Crystal record: La3BiO3 (C2/m)

The starting structure is a guess, made by putting other elements into another crystal's structure, and relaxing or resizing it with learned potentials.

The DFT code relaxed the cell in r2SCAN, with the DFT code's soft PAW datasets, plane waves to 500 eV, Gaussian smearing of 0.1 eV. That geometry also served for the hybrid DD-RSH-CAM+SOC. A copy was also relaxed with the hybrid HSE06 and PBEsol.

Computing times, on virtual CPUs of a shared AMD EPYC server
Method | k-points | One run
r2SCAN | 8×8×8 | 1.9 min on 4 CPUs
PBEsol | 8×8×8 | 79 s on 4 CPUs
r2SCAN+D3(BJ)-ATM | 8×8×8 | 1.8 min on 2 CPUs
DD-RSH-CAM+SOC | 5×5×5 | 5 min on 16 CPUs
HSE06 | 4×4×4 | 65 s on 4 CPUs
One run is the wall time to compute the 14-atom cell from scratch, at fixed geometry with those k-points, plus any analysis of its bands, orbitals and charges, which differs between methods. One run of DD-RSH-CAM+SOC leaves out the run for its permittivity. Semilocal runs correct the energies, forces and stresses of HSE06 for a coarse k-mesh, and a single run's time leaves them out.

DD-RSH-CAM is a range-separated dielectric-dependent hybrid on PBE, with full exact exchange at short range and a share 1/ε∞ at long range. Its range is here the published mean, and isn't fitted. By the cell's electronic permittivity in r2SCAN, 1/ε∞ is 11.2%. The HSE06 k-mesh is coarse, which can put its gap about 0.05 eV off.

The crystal is monoclinic (C2/m). Its primitive cell in extended XYZ format, in Å:
14
Lattice="0 -4.1645 0 -6.971 2.0823 -0.0016 -0.9915 2.0823 -10.8743" pbc="T T T"
O -1.313 -2.082 -8.688
O -6.65 2.082 -2.188
O -7.16 0 -4.462
O -0.802 0 -6.414
O -2.15 -2.082 -0.121
O -5.812 2.082 -10.755
La -1.956 -2.082 -6.061
La -6.006 2.082 -4.815
La -4.593 -2.082 -1.066
La -3.369 2.082 -9.809
La -0.879 -2.082 -2.225
La -7.084 2.082 -8.651
Bi -4.604 0 -7.426
Bi -3.359 0 -3.45

At 0 K, r2SCAN finds no imaginary vibration at the zone centre.

Property | r2SCAN | HSE06 | PBEsol | DD-RSH-CAM+SOC
Band gap (eV) | 0.83 | 1.07 | 0.53 | 0.95
Formation energy (eV/atom) | −3.032 | −2.912 | −2.812 | n/a
Volume per atom (Å³) | 22.55 | 22.38 | 21.85 | n/a
Harmonic-mean electron mass (m_e) | n/a | 0.720 | n/a | n/a
Harmonic-mean hole mass (m_e) | 0.31 | n/a | n/a | n/a

In r2SCAN the gap is indirect; the valence edge is mainly Bi p.